Relaxed point defects in Al4GeO8 (C2/m)

Each is one defect in a periodic cell, named by the atoms that it adds and removes. Nearby atoms may have rearranged, and its site needn't be the most stable one. Unless it was free, the lattice is the bulk crystal's, which may come from another functional.

One interstitial Mg atom (Al32Ge8MgO64, charge +2), loosely relaxed in r2SCAN:
105
Lattice="5.1891 -5.822 -7.5284 -5.1891 -5.822 7.5284 -6.5399 -5.822 -7.5229" pbc="T T T"
Al -0.232 -10.198 -12.347
O -2.076 -10.199 -11.586
O -0.061 -8.732 -11.079
Al -1.879 -8.733 -10.294
Al -1.833 -11.638 -10.249
O -3.663 -11.642 -9.831
O -3.675 -8.733 -9.821
Al 1.09 -8.729 -9.816
Al -4.613 -13.097 -9.659
Al -4.61 -10.194 -9.672
O -1.4 -10.16 -9.202
O -1.398 -7.305 -9.203
O -5.452 -16.018 -8.107
O -5.447 -13.091 -8.108
O -5.434 -10.194 -8.1
O 0.585 -8.733 -8.087
O -5.431 -7.269 -8.102
Ge -0.687 -10.211 -7.504
Ge -6.407 -8.729 -7.494
Ge -0.687 -7.253 -7.504
O -1.774 -8.732 -6.952
O -1.809 -11.64 -6.934
O -1.809 -5.824 -6.935
O -5.793 -14.555 -5.887
O -5.818 -11.61 -5.856
O 0.125 -10.184 -5.852
O 0.124 -7.281 -5.851
O -5.818 -5.854 -5.856
O -5.751 -8.734 -5.819
Al -2.624 -11.646 -5.371
Al -2.609 -8.733 -5.382
Al -2.624 -5.819 -5.371
Al 3.233 -4.363 -5.372
O 2.323 -8.734 -5.344
Al 3.289 -7.25 -5.289
O -3.576 -13.098 -5.182
O -3.557 -10.186 -5.203
O -3.556 -7.28 -5.203
O 2.309 -5.826 -5.158
O -3.575 -4.367 -5.181
Al -5.422 -13.089 -4.819
Al 0.456 -8.733 -4.758
Al 0.476 -5.824 -4.762
Al -5.362 -10.189 -4.736
Al -5.363 -7.276 -4.737
O -7.264 -13.088 -4.056
O -1.395 -11.65 -4.054
O -1.38 -8.733 -4.071
O -1.395 -5.814 -4.053
O -7.221 -10.177 -4.018
O -7.222 -7.288 -4.02
O -5.171 -11.656 -3.46
O 0.692 -10.189 -3.452
O 0.692 -7.278 -3.453
O -5.17 -5.809 -3.46
O -5.164 -8.731 -3.434
O 0.664 -4.349 -3.417
Al -1.182 -4.368 -2.759
Al -7.021 -11.649 -2.719
Al -1.192 -10.191 -2.745
Al -7.014 -8.731 -2.696
Al -1.191 -7.275 -2.744
O -8.852 -11.644 -2.302
O -3.011 -10.196 -2.332
O -8.867 -8.733 -2.346
O -3.011 -7.267 -2.332
O -3.038 -13.149 -2.239
O -3.038 -4.311 -2.229
Al -9.798 -13.093 -2.146
Al -3.956 -11.641 -2.133
Al -9.804 -10.19 -2.129
Al -3.933 -8.731 -2.123
Al -3.956 -5.821 -2.134
O -0.843 -11.661 -1.655
O -0.826 -8.733 -1.673
O -0.842 -5.804 -1.655
O -6.643 -10.195 -1.64
O -6.644 -7.268 -1.64
O -0.917 -2.913 -1.56
O -4.728 -11.644 -0.548
O -4.731 -8.732 -0.549
O -4.727 -5.82 -0.548
Mg -2.573 -2.928 -0.182
Ge -0.042 -11.624 -0.007
Ge -5.859 -10.181 0.028
Ge -0.045 -8.73 -0.015
Ge -5.859 -7.282 0.028
Ge -0.041 -5.846 -0.007
O -1.171 -10.196 0.577
O -6.992 -8.732 0.604
O -1.175 -7.269 0.578
O -1.216 -4.313 0.59
O -1.217 -1.514 0.588
O -5.085 -10.19 1.704
O -5.084 -7.276 1.703
Al -7.82 -8.732 2.155
Al -1.957 -7.282 2.158
Al -1.9 -4.396 2.245
O -2.889 -8.734 2.368
O -2.881 -5.819 2.373
Al -4.711 -8.733 2.768
Al -4.714 -5.82 2.768
O -6.602 -8.733 3.501
O -4.527 -7.296 4.112
Al -6.374 -7.276 4.772

One interstitial Mg atom (Al32Ge8MgO64), loosely relaxed in r2SCAN:
105
Lattice="5.1891 -5.822 -7.5284 -5.1891 -5.822 7.5284 -6.5399 -5.822 -7.5229" pbc="T T T"
Al -0.2 -10.189 -12.314
O -2.029 -10.194 -11.59
O -0.003 -8.712 -11.032
Al -1.842 -8.744 -10.311
Al -1.784 -11.647 -10.235
O -3.628 -11.643 -9.816
O -3.669 -8.737 -9.841
Al -4.593 -10.197 -9.656
Al 1.205 -8.784 -9.749
Al -4.569 -13.101 -9.626
O -1.512 -7.28 -9.296
O -1.357 -10.189 -9.238
O -5.439 -16.019 -8.111
O -5.424 -13.102 -8.093
O -5.439 -10.184 -8.11
O 0.588 -8.832 -8.111
O -5.476 -7.28 -8.098
Ge -0.618 -10.215 -7.521
Ge -1.277 -7.28 -7.452
Mg 1.631 -7.278 -7.356
O -2.044 -9.195 -6.975
O -1.724 -11.718 -6.934
O -5.777 -14.568 -5.883
O -5.777 -11.636 -5.883
O -5.827 -8.71 -5.857
O -5.826 -5.848 -5.857
O 0.186 -10.181 -5.845
O 0.442 -7.279 -5.8
Al -2.602 -11.643 -5.416
Al -2.618 -8.783 -5.385
Al -2.618 -5.777 -5.387
Al 3.291 -4.351 -5.367
O -3.535 -7.28 -5.251
O -3.549 -13.102 -5.2
O 2.405 -8.732 -5.155
Al 3.368 -7.279 -5.235
O 2.404 -5.827 -5.156
O -3.586 -10.225 -5.127
O -3.585 -4.335 -5.126
Al -5.394 -13.102 -4.815
Al -5.389 -10.192 -4.786
Al -5.339 -7.279 -4.768
Al 0.536 -8.73 -4.745
Al 0.535 -5.829 -4.744
O -7.245 -13.101 -4.121
O -1.368 -11.655 -4.081
O -7.218 -10.186 -4.061
O -1.336 -8.718 -4.112
O -1.336 -5.841 -4.112
O -7.167 -7.279 -3.988
O -5.192 -11.669 -3.504
O -5.139 -8.729 -3.483
O -5.139 -5.83 -3.482
O 0.706 -10.188 -3.435
O 0.723 -7.28 -3.376
O 0.706 -4.37 -3.435
Al -7.031 -11.637 -2.782
Al -1.164 -10.188 -2.775
Al -1.147 -7.279 -2.771
Al -1.164 -4.37 -2.774
Al -6.973 -8.733 -2.706
O -2.984 -10.182 -2.409
O -2.977 -7.279 -2.386
O -2.984 -4.377 -2.408
O -8.858 -11.644 -2.312
O -8.818 -8.737 -2.289
O -3.037 -13.102 -2.208
Al -3.984 -11.596 -2.221
Al -3.911 -8.73 -2.166
Al -3.911 -5.829 -2.165
Al -9.803 -13.102 -2.132
Al -9.782 -10.184 -2.128
O -0.837 -11.65 -1.671
O -6.546 -10.191 -1.71
O -0.816 -8.74 -1.682
O -6.583 -7.279 -1.654
O -0.817 -5.818 -1.682
O -0.837 -2.909 -1.67
O -4.6 -11.547 -0.583
O -4.663 -8.718 -0.576
O -4.663 -5.84 -0.576
Ge -0.036 -11.627 -0.018
Ge -5.807 -10.164 0.008
Ge -0.029 -8.729 -0.02
Ge -5.786 -7.28 0.023
Ge -0.029 -5.831 -0.02
Ge -0.036 -2.932 -0.017
O -7.235 -11.184 0.552
O -1.162 -10.188 0.561
O -6.914 -8.662 0.594
O -1.162 -7.28 0.551
O -1.162 -4.373 0.562
O -1.325 -1.458 0.565
O -5.003 -10.2 1.684
O -4.974 -7.279 1.686
Al -7.791 -8.739 2.113
Al -1.947 -7.28 2.129
Al -1.898 -4.385 2.161
O -2.849 -8.742 2.368
O -2.849 -5.817 2.368
Al -4.679 -8.738 2.754
Al -4.679 -5.821 2.754
O -6.557 -8.727 3.448
O -4.498 -7.279 4.098
Al -6.361 -7.28 4.759

One interstitial Mg atom (Al32Ge8MgO64, charge +1, atomic moments summing to 0.9 μB), loosely relaxed in r2SCAN:
105
Lattice="5.1891 -5.822 -7.5284 -5.1891 -5.822 7.5284 -6.5399 -5.822 -7.5229" pbc="T T T"
Al -0.203 -10.194 -12.321
O -2.049 -10.2 -11.586
O -0.003 -8.726 -11.025
Al -1.869 -8.745 -10.323
Al -1.801 -11.635 -10.218
O -3.686 -8.737 -9.85
O -3.646 -11.642 -9.834
Al 1.239 -8.792 -9.773
Al -4.608 -10.197 -9.659
Al -4.582 -13.101 -9.632
O -1.557 -7.279 -9.295
O -1.406 -10.161 -9.194
O -5.431 -16.021 -8.102
O -5.42 -13.102 -8.092
O -5.431 -10.181 -8.102
O 0.667 -8.877 -8.119
O -5.474 -7.279 -8.093
Ge -0.981 -7.28 -7.559
Ge -0.597 -10.2 -7.52
Mg 1.715 -7.28 -7.328
O -1.753 -11.645 -6.939
O -1.865 -8.852 -6.938
O -1.865 -5.708 -6.939
O -5.771 -14.568 -5.876
O -5.771 -11.636 -5.876
O 0.157 -10.176 -5.839
O -5.826 -8.705 -5.849
O 0.289 -7.279 -5.836
O -5.826 -5.854 -5.849
Al -2.604 -11.646 -5.4
Al -2.616 -5.798 -5.35
Al 3.267 -4.361 -5.376
Al -2.616 -8.761 -5.35
O -3.547 -13.102 -5.192
O -3.572 -10.205 -5.194
O 2.366 -8.704 -5.211
O -3.539 -7.279 -5.225
Al 3.382 -7.278 -5.228
O 2.365 -5.853 -5.211
O -3.572 -4.354 -5.196
Al -5.399 -13.102 -4.815
Al -5.392 -10.187 -4.792
Al -5.348 -7.279 -4.755
Al 0.506 -8.728 -4.739
Al 0.505 -5.831 -4.739
O -7.248 -13.101 -4.121
O -1.376 -11.652 -4.073
O -7.238 -10.181 -4.058
O -1.343 -8.717 -4.091
O -1.343 -5.843 -4.091
O -7.172 -7.279 -3.971
O -5.193 -11.656 -3.498
O -5.152 -8.738 -3.465
O -5.153 -5.821 -3.465
O 0.701 -10.184 -3.447
O 0.723 -7.279 -3.409
O 0.701 -4.375 -3.446
Al -7.058 -11.635 -2.795
Al -1.158 -10.187 -2.763
Al -1.158 -4.372 -2.763
Al -6.991 -8.745 -2.69
Al -1.153 -7.279 -2.749
O -2.977 -10.165 -2.432
O -2.98 -7.28 -2.369
O -2.977 -4.395 -2.432
O -8.876 -11.642 -2.322
O -8.834 -8.738 -2.307
O -3.028 -13.102 -2.221
Al -3.95 -11.591 -2.245
Al -3.915 -8.728 -2.154
Al -3.915 -5.832 -2.154
Al -9.813 -13.101 -2.132
Al -9.798 -10.183 -2.131
O -0.83 -11.648 -1.668
O -6.594 -10.219 -1.666
O -0.801 -8.74 -1.678
O -0.801 -5.819 -1.678
O -0.83 -2.911 -1.668
O -6.625 -7.279 -1.634
O -4.521 -11.505 -0.591
O -4.694 -8.715 -0.574
O -4.693 -5.843 -0.574
Ge -0.029 -11.625 -0.014
Ge -5.784 -10.182 0.008
Ge -0.022 -8.729 -0.013
Ge -5.824 -7.279 0.023
Ge -0.022 -5.831 -0.013
Ge -0.029 -2.934 -0.014
O -1.156 -10.187 0.567
O -6.941 -8.737 0.589
O -1.155 -7.28 0.554
O -1.155 -4.372 0.566
O -1.316 -1.458 0.571
O -5.032 -10.204 1.689
O -5.035 -7.28 1.687
Al -7.792 -8.736 2.128
Al -1.952 -7.279 2.123
Al -1.922 -4.373 2.152
O -2.867 -8.741 2.352
O -2.867 -5.816 2.351
Al -4.69 -8.737 2.756
Al -4.69 -5.821 2.755
O -6.565 -8.729 3.456
O -4.505 -7.279 4.087
Al -6.351 -7.279 4.765

One interstitial B atom (Al32BGe8O64, charge +3), loosely relaxed in r2SCAN:
105
Lattice="5.1891 -5.822 -7.5284 -5.1891 -5.822 7.5284 -6.5399 -5.822 -7.5229" pbc="T T T"
Al -0.187 -10.165 -12.249
O -2.02 -10.221 -11.587
O 0.028 -8.738 -10.995
Al -1.837 -11.624 -10.256
Al -1.833 -8.728 -10.279
O -3.649 -11.644 -9.875
O -3.652 -8.726 -9.834
Al -4.588 -13.103 -9.695
Al -4.577 -10.188 -9.669
Al 1.256 -8.734 -9.699
O -1.405 -10.171 -9.193
O -1.419 -7.282 -9.219
O -5.373 -16.029 -8.082
O -5.405 -13.102 -8.116
O -5.372 -10.173 -8.079
O 0.549 -8.704 -8.068
O -5.48 -7.279 -8.104
Ge -0.67 -7.281 -7.573
Ge -6.539 -14.535 -7.517
Ge -6.538 -11.667 -7.515
Ge -0.643 -10.203 -7.511
O -1.808 -11.642 -6.967
O -1.734 -8.707 -6.947
O -1.734 -5.855 -6.946
Al 2.166 -7.281 -6.179
O -5.753 -14.584 -5.855
O -5.751 -11.623 -5.854
O 0.326 -7.28 -5.915
O 0.086 -10.197 -5.827
O -5.954 -8.494 -5.798
O -5.957 -6.058 -5.799
B -6.898 -7.277 -5.538
Al -2.627 -11.643 -5.4
Al -2.54 -8.763 -5.392
Al -2.541 -5.799 -5.391
Al 3.268 -4.4 -5.366
O 2.249 -8.76 -5.254
O 2.249 -5.802 -5.255
O -3.558 -13.103 -5.206
O -3.579 -10.155 -5.248
O -3.451 -7.282 -5.236
O -3.58 -4.407 -5.25
Al -5.378 -13.105 -4.788
Al -5.374 -10.225 -4.716
Al 0.473 -8.8 -4.684
Al 0.474 -5.761 -4.684
Al -5.036 -7.284 -4.496
O -7.224 -13.103 -4.066
O -1.394 -11.637 -4.075
O -7.206 -10.162 -4.058
O -1.345 -8.726 -4.069
O -7.134 -7.278 -4.14
O -1.345 -5.836 -4.068
O -5.161 -11.648 -3.464
O 0.692 -10.214 -3.418
O -5.088 -8.762 -3.438
O 0.685 -7.28 -3.447
O -5.086 -5.802 -3.441
O 0.69 -4.346 -3.417
Al -7.022 -11.658 -2.748
Al -1.173 -10.205 -2.749
Al -7.024 -8.76 -2.726
Al -1.147 -7.279 -2.721
Al -1.174 -4.355 -2.747
O -2.989 -7.28 -2.35
O -2.996 -13.103 -2.329
O -8.841 -11.657 -2.306
O -2.98 -10.204 -2.336
O -8.837 -8.739 -2.348
O -2.981 -4.357 -2.335
Al -9.801 -13.103 -2.157
Al -3.932 -11.649 -2.169
Al -9.765 -10.194 -2.141
Al -3.877 -8.752 -2.074
Al -3.879 -5.809 -2.076
O -0.847 -11.674 -1.659
O -6.596 -10.214 -1.664
O -0.794 -8.753 -1.655
O -6.616 -7.281 -1.711
O -0.793 -5.806 -1.653
O -0.846 -2.886 -1.658
O -4.639 -11.678 -0.539
O -4.718 -8.733 -0.545
O -4.718 -5.829 -0.546
Ge 0.018 -11.573 -0.093
Ge 0.019 -2.984 -0.09
Ge -5.833 -10.18 0.018
Ge -5.873 -7.281 0.009
O -1.096 -10.219 0.588
O -6.998 -8.741 0.562
O -1.123 -7.279 0.586
O -1.093 -4.339 0.592
O -1.251 -1.458 0.812
O -5.103 -10.186 1.702
O -5.077 -7.28 1.675
Al -7.817 -8.742 2.129
Al -1.934 -7.28 2.159
Al -1.92 -4.338 2.164
O -2.854 -8.752 2.351
O -2.854 -5.808 2.351
Al -4.693 -8.723 2.744
Al -4.693 -5.837 2.744
O -6.584 -8.745 3.455
O -4.508 -7.28 4.077
Al -6.379 -7.28 4.725

One interstitial B atom (Al32BGe8O64, charge +1), loosely relaxed in r2SCAN:
105
Lattice="5.1891 -5.822 -7.5284 -5.1891 -5.822 7.5284 -6.5399 -5.822 -7.5229" pbc="T T T"
Al -0.197 -10.187 -12.322
O -2.051 -10.17 -11.715
O -0.008 -8.746 -10.912
Al -1.916 -11.714 -10.48
Al -1.867 -8.697 -10.344
O -3.695 -11.65 -9.926
O -3.677 -8.711 -9.893
Al -4.607 -10.179 -9.696
Al -4.584 -13.101 -9.624
Al 1.223 -8.716 -9.576
O -1.665 -10.268 -9.426
O -1.43 -7.286 -9.164
O -5.394 -15.998 -8.087
O -5.39 -13.079 -8.072
O -5.393 -10.178 -8.116
O -5.407 -7.267 -8.123
Ge -1.055 -10.76 -7.903
O 0.542 -8.594 -7.896
Ge -6.516 -14.535 -7.503
Ge -6.521 -11.624 -7.505
Ge -6.525 -8.72 -7.531
Ge -0.641 -7.123 -7.483
O -2.044 -11.95 -7
B -0.264 -9.403 -6.926
O -1.814 -5.78 -6.926
O -1.573 -8.574 -6.744
O -5.715 -8.73 -5.877
O -5.725 -5.822 -5.884
O -5.714 -14.535 -5.841
O -5.707 -11.63 -5.848
O 0.261 -9.961 -5.762
O 0.183 -7.168 -5.791
Al 3.25 -7.231 -5.427
Al 3.231 -4.314 -5.447
Al -2.639 -11.669 -5.343
Al -2.554 -8.697 -5.281
Al -2.594 -5.805 -5.339
O -3.5 -10.161 -5.22
O -3.525 -7.265 -5.179
O 2.33 -5.774 -5.196
O -3.554 -13.118 -5.096
O 2.358 -8.68 -5.13
O -3.551 -4.369 -5.145
Al -5.372 -13.089 -4.758
Al -5.358 -10.174 -4.788
Al -5.358 -7.28 -4.821
Al 0.512 -5.745 -4.731
Al 0.57 -8.599 -4.609
O -7.231 -13.077 -4.064
O -1.347 -11.588 -4.109
O -7.22 -10.191 -4.068
O -7.228 -7.298 -4.135
O -1.322 -8.695 -4.003
O -1.377 -5.784 -4.026
O -5.161 -8.732 -3.471
O -5.195 -5.832 -3.494
O 0.687 -4.324 -3.454
O -5.16 -11.631 -3.447
O 0.714 -10.166 -3.406
O 0.705 -7.215 -3.381
Al -7.037 -8.761 -2.778
Al -7.017 -11.641 -2.737
Al -1.135 -10.156 -2.719
Al -1.151 -7.245 -2.695
Al -1.185 -4.345 -2.715
O -2.976 -10.18 -2.356
O -2.981 -7.291 -2.358
O -3.005 -13.099 -2.299
O -8.841 -11.649 -2.329
O -8.855 -8.737 -2.332
O -3.042 -4.361 -2.261
Al -9.811 -13.086 -2.165
Al -3.917 -11.627 -2.157
Al -3.928 -8.738 -2.171
Al -3.939 -5.855 -2.223
Al -9.772 -10.193 -2.113
O -0.792 -11.632 -1.68
O -6.654 -10.194 -1.663
O -6.71 -7.313 -1.708
O -0.796 -2.896 -1.663
O -0.777 -8.704 -1.634
O -0.805 -5.791 -1.633
O -4.804 -6.065 -0.702
O -4.705 -11.586 -0.573
O -4.726 -8.801 -0.591
Ge 0.011 -11.629 -0.015
Ge -5.869 -10.201 0.013
Ge -5.89 -7.475 -0.02
O -1.119 -10.167 0.547
O -7.028 -8.811 0.598
O -1.104 -7.254 0.605
O -1.108 -4.342 0.6
O -1.12 -1.438 0.556
O -5.116 -7.238 1.648
O -5.077 -10.149 1.682
Al -1.937 -7.235 2.148
Al -7.809 -8.74 2.193
Al -1.923 -4.325 2.162
O -2.89 -8.682 2.312
O -2.882 -5.78 2.326
Al -4.713 -8.689 2.758
Al -4.692 -5.765 2.761
O -6.566 -8.71 3.478
O -4.503 -7.242 4.052
Al -6.359 -7.267 4.79

One interstitial B atom (Al32BGe8O64, charge +2, atomic moments summing to 0.8 μB), loosely relaxed in r2SCAN:
105
Lattice="5.1891 -5.822 -7.5284 -5.1891 -5.822 7.5284 -6.5399 -5.822 -7.5229" pbc="T T T"
Al -0.16 -10.192 -12.304
O -2.016 -10.19 -11.592
O 0.028 -8.705 -10.963
Al -1.813 -8.736 -10.368
Al -1.791 -11.638 -10.26
O -3.615 -11.633 -9.852
O -3.649 -8.715 -9.851
Al -4.548 -13.102 -9.676
Al -4.584 -10.195 -9.677
Al 1.288 -8.71 -9.688
O -1.391 -10.116 -9.186
O -1.536 -7.279 -9.23
O -5.363 -16.019 -8.101
O -5.366 -13.101 -8.113
O -5.363 -10.183 -8.101
O -5.357 -7.279 -8.122
O 0.585 -8.506 -8.037
Ge -2.574 -7.28 -7.784
Ge -6.487 -14.559 -7.526
Ge -6.488 -11.645 -7.526
Ge -0.695 -10.175 -7.504
Ge -6.505 -8.745 -7.519
B 0.494 -7.279 -7.342
O -1.794 -11.628 -6.948
O -1.925 -8.771 -6.898
O -1.924 -5.789 -6.897
O 0.299 -7.279 -5.988
O -5.708 -14.562 -5.853
O -5.709 -11.641 -5.853
O 0.122 -10.134 -5.881
O -5.703 -8.73 -5.852
O -5.702 -5.829 -5.852
Al -2.584 -11.651 -5.37
Al 3.333 -7.279 -5.363
Al 3.294 -4.366 -5.394
O -3.515 -13.102 -5.188
Al -2.595 -8.768 -5.25
O 2.37 -8.728 -5.204
O -3.509 -7.28 -5.184
Al -2.594 -5.792 -5.249
O 2.37 -5.83 -5.204
O -3.527 -10.213 -5.108
O -3.527 -4.347 -5.108
Al -5.337 -13.102 -4.799
Al -5.35 -10.189 -4.775
Al 0.559 -8.741 -4.754
Al -5.361 -7.28 -4.758
Al 0.559 -5.818 -4.754
O -7.226 -13.102 -4.114
O -1.33 -11.626 -4.082
O -7.206 -10.191 -4.064
O -1.297 -8.707 -4.063
O -1.297 -5.852 -4.062
O -7.184 -7.279 -4.048
O 0.743 -10.195 -3.479
O 0.764 -7.279 -3.494
O 0.743 -4.364 -3.478
O -5.161 -11.676 -3.435
O -5.138 -8.742 -3.439
O -5.138 -5.817 -3.439
Al -7.002 -11.645 -2.84
Al -1.12 -10.201 -2.734
Al -6.98 -8.743 -2.731
Al -1.117 -7.28 -2.719
Al -1.121 -4.358 -2.733
O -2.937 -13.1 -2.374
O -8.838 -11.666 -2.323
O -2.965 -10.204 -2.302
O -8.804 -8.748 -2.324
O -2.963 -7.279 -2.326
O -2.965 -4.354 -2.302
Al -9.854 -13.101 -2.228
Al -3.901 -11.669 -2.16
Al -9.773 -10.186 -2.149
Al -3.903 -8.742 -2.122
Al -3.903 -5.817 -2.123
O -0.722 -11.659 -1.682
O -6.58 -10.265 -1.657
O -0.735 -8.742 -1.675
O -6.619 -7.28 -1.656
O -0.736 -5.817 -1.674
O -0.723 -2.9 -1.682
O -4.727 -8.775 -0.566
O -4.727 -5.784 -0.566
O -4.604 -11.873 -0.508
Ge -11.694 -11.636 0.01
Ge -5.883 -10.207 0.024
Ge -5.848 -7.28 0.003
O -1.086 -10.191 0.573
O -6.984 -8.754 0.581
O -1.081 -7.28 0.557
O -1.086 -4.368 0.573
O -1.082 -1.458 0.576
O -5.067 -10.247 1.648
O -5.058 -7.28 1.648
Al -1.925 -7.28 2.098
Al -1.895 -4.37 2.135
Al -7.773 -8.731 2.159
O -2.855 -8.743 2.311
O -2.854 -5.817 2.311
Al -4.685 -8.747 2.717
Al -4.685 -5.812 2.717
O -6.52 -8.755 3.447
O -4.492 -7.279 4.007
Al -6.319 -7.279 4.758

One interstitial Li atom (Al32Ge8LiO64, charge -1), loosely relaxed in r2SCAN:
105
Lattice="5.1891 -5.822 -7.5284 -5.1891 -5.822 7.5284 -6.5399 -5.822 -7.5229" pbc="T T T"
Al -0.186 -10.185 -12.304
O -2.02 -10.191 -11.602
O 0.006 -8.716 -11.012
Al -1.797 -11.654 -10.26
Al -1.832 -8.746 -10.298
O -3.669 -8.742 -9.866
O -3.637 -11.646 -9.827
Al -4.595 -10.197 -9.668
Al 1.211 -8.759 -9.7
Al -4.576 -13.101 -9.636
O -1.524 -7.28 -9.289
O -1.389 -10.21 -9.246
O -5.426 -16.015 -8.116
O -5.419 -13.101 -8.094
O -5.426 -10.187 -8.115
O 0.495 -8.81 -8.11
O -5.439 -7.28 -8.108
Ge -0.644 -10.215 -7.528
Ge -1.162 -7.28 -7.436
Li 1.488 -7.283 -7.316
O -2.068 -9.222 -6.979
O -1.739 -11.73 -6.936
O -5.756 -14.563 -5.878
O -5.757 -11.641 -5.878
O 0.174 -10.191 -5.85
O -5.772 -8.727 -5.863
O -5.771 -5.832 -5.864
O 0.421 -7.279 -5.792
Al -2.597 -11.641 -5.407
Al -2.613 -8.776 -5.399
Al -2.612 -5.784 -5.399
Al 3.293 -4.352 -5.37
Al 3.315 -7.279 -5.292
O -3.543 -13.101 -5.202
O -3.532 -7.28 -5.234
O -3.572 -10.224 -5.098
O 2.399 -8.749 -5.131
O 2.398 -5.809 -5.13
O -3.571 -4.336 -5.099
Al -5.379 -13.102 -4.796
Al -5.376 -10.196 -4.775
Al 0.535 -8.73 -4.766
Al -5.342 -7.279 -4.779
Al 0.535 -5.828 -4.766
O -7.234 -13.102 -4.122
O -1.361 -11.653 -4.079
O -7.209 -10.19 -4.073
O -1.345 -8.724 -4.103
O -1.345 -5.834 -4.104
O -7.188 -7.28 -4.033
O -5.184 -11.666 -3.484
O -5.145 -8.724 -3.478
O -5.145 -5.835 -3.478
O 0.703 -10.189 -3.44
O 0.712 -7.28 -3.372
O 0.702 -4.369 -3.44
Al -7.021 -11.635 -2.769
Al -1.165 -10.19 -2.769
Al -1.145 -7.279 -2.774
Al -1.165 -4.366 -2.768
Al -6.986 -8.727 -2.731
O -2.987 -10.192 -2.371
O -2.978 -7.279 -2.375
O -2.986 -4.366 -2.371
O -3.024 -13.101 -2.278
O -8.858 -11.639 -2.337
O -8.826 -8.734 -2.3
Al -3.978 -11.621 -2.171
Al -3.915 -8.734 -2.166
Al -3.915 -5.824 -2.167
Al -9.79 -13.102 -2.145
Al -9.784 -10.184 -2.14
O -0.815 -11.649 -1.67
O -6.578 -10.171 -1.718
O -0.813 -8.738 -1.676
O -6.601 -7.279 -1.67
O -0.814 -5.819 -1.676
O -0.816 -2.908 -1.669
O -4.695 -11.571 -0.581
O -4.678 -8.715 -0.584
O -4.68 -5.843 -0.584
Ge -0.018 -11.64 -0.01
Ge -5.831 -10.165 -0.001
Ge -0.013 -8.737 -0.016
Ge -5.802 -7.28 0.014
Ge -0.014 -5.822 -0.016
Ge -0.018 -2.92 -0.009
O -7.254 -11.163 0.549
O -1.143 -10.19 0.569
O -6.928 -8.653 0.593
O -1.143 -7.28 0.557
O -1.144 -4.37 0.569
O -1.207 -1.458 0.583
O -5.015 -10.189 1.679
O -4.979 -7.279 1.68
Al -7.786 -8.74 2.123
Al -1.936 -7.28 2.131
Al -1.896 -4.385 2.159
O -2.847 -8.739 2.355
O -2.847 -5.82 2.355
Al -4.682 -5.821 2.75
Al -4.682 -8.736 2.751
O -6.55 -8.727 3.45
O -4.492 -7.279 4.089
Al -6.369 -7.279 4.767

One interstitial Li atom (Al32Ge8LiO64, atomic moments summing to 0.9 μB), loosely relaxed in r2SCAN:
105
Lattice="5.1891 -5.822 -7.5284 -5.1891 -5.822 7.5284 -6.5399 -5.822 -7.5229" pbc="T T T"
Al -0.195 -10.19 -12.312
O -2.044 -10.198 -11.595
O 0.005 -8.73 -11.016
Al -1.852 -8.743 -10.308
Al -1.811 -11.642 -10.243
O -3.679 -8.74 -9.866
O -3.652 -11.644 -9.845
Al -4.589 -13.101 -9.65
Al -4.606 -10.195 -9.666
Al 1.237 -8.764 -9.731
O -1.526 -7.279 -9.294
O -1.428 -10.183 -9.206
O -5.425 -16.019 -8.107
O -5.414 -13.101 -8.1
O -5.426 -10.184 -8.106
O 0.562 -8.822 -8.118
O -5.44 -7.28 -8.104
Ge -0.631 -10.198 -7.524
Ge -0.879 -7.28 -7.537
Li 1.663 -7.28 -7.273
O -1.767 -11.664 -6.938
O -1.879 -8.899 -6.932
O -1.878 -5.66 -6.933
O -5.759 -14.565 -5.874
O -5.759 -11.639 -5.874
O -5.783 -8.72 -5.851
O -5.783 -5.839 -5.852
O 0.158 -10.188 -5.847
O 0.247 -7.279 -5.83
Al -2.602 -11.647 -5.391
Al -2.615 -8.762 -5.356
Al -2.615 -5.797 -5.357
Al 3.266 -4.365 -5.378
Al 3.345 -7.279 -5.282
O -3.547 -13.102 -5.197
O -3.566 -10.21 -5.17
O 2.358 -8.715 -5.193
O -3.534 -7.28 -5.207
O 2.357 -5.842 -5.193
O -3.566 -4.35 -5.17
Al -5.39 -13.102 -4.802
Al -5.384 -10.192 -4.783
Al 0.505 -8.731 -4.76
Al -5.351 -7.279 -4.764
Al 0.505 -5.827 -4.76
O -7.242 -13.101 -4.122
O -1.367 -11.649 -4.076
O -7.233 -10.182 -4.067
O -1.352 -8.726 -4.08
O -1.353 -5.833 -4.08
O -7.188 -7.279 -4.011
O -5.184 -11.652 -3.489
O -5.154 -8.734 -3.462
O -5.154 -5.824 -3.462
O 0.7 -10.187 -3.448
O 0.711 -7.279 -3.418
O 0.7 -4.372 -3.448
Al -7.041 -11.638 -2.78
Al -1.16 -10.19 -2.76
Al -1.153 -7.279 -2.752
Al -1.16 -4.369 -2.76
Al -7 -8.738 -2.715
O -2.983 -10.179 -2.391
O -2.983 -7.279 -2.356
O -2.983 -4.38 -2.391
O -3.014 -13.102 -2.303
O -8.868 -11.64 -2.338
O -8.841 -8.736 -2.317
Al -3.952 -11.618 -2.203
Al -3.92 -8.733 -2.153
Al -3.92 -5.826 -2.152
Al -9.799 -13.101 -2.142
Al -9.795 -10.185 -2.138
O -0.815 -11.648 -1.669
O -6.617 -10.197 -1.679
O -0.8 -8.739 -1.674
O -0.8 -5.819 -1.674
O -0.815 -2.91 -1.669
O -6.633 -7.279 -1.65
O -4.627 -11.559 -0.59
O -4.704 -8.718 -0.578
O -4.705 -5.84 -0.578
Ge -0.017 -11.642 -0.007
Ge -5.819 -10.183 0.004
Ge -0.011 -8.732 -0.01
Ge -5.835 -7.28 0.015
Ge -0.012 -5.827 -0.011
Ge -0.017 -2.917 -0.006
O -1.141 -10.192 0.572
O -6.957 -8.718 0.59
O -1.146 -7.28 0.557
O -1.141 -4.368 0.573
O -1.215 -1.458 0.58
O -5.031 -10.192 1.681
O -5.036 -7.279 1.68
Al -7.791 -8.735 2.138
Al -1.944 -7.279 2.125
Al -1.924 -4.371 2.151
O -2.864 -8.739 2.343
O -2.863 -5.819 2.343
Al -4.691 -8.735 2.754
Al -4.69 -5.823 2.754
O -6.556 -8.732 3.453
O -4.498 -7.279 4.082
Al -6.359 -7.279 4.769
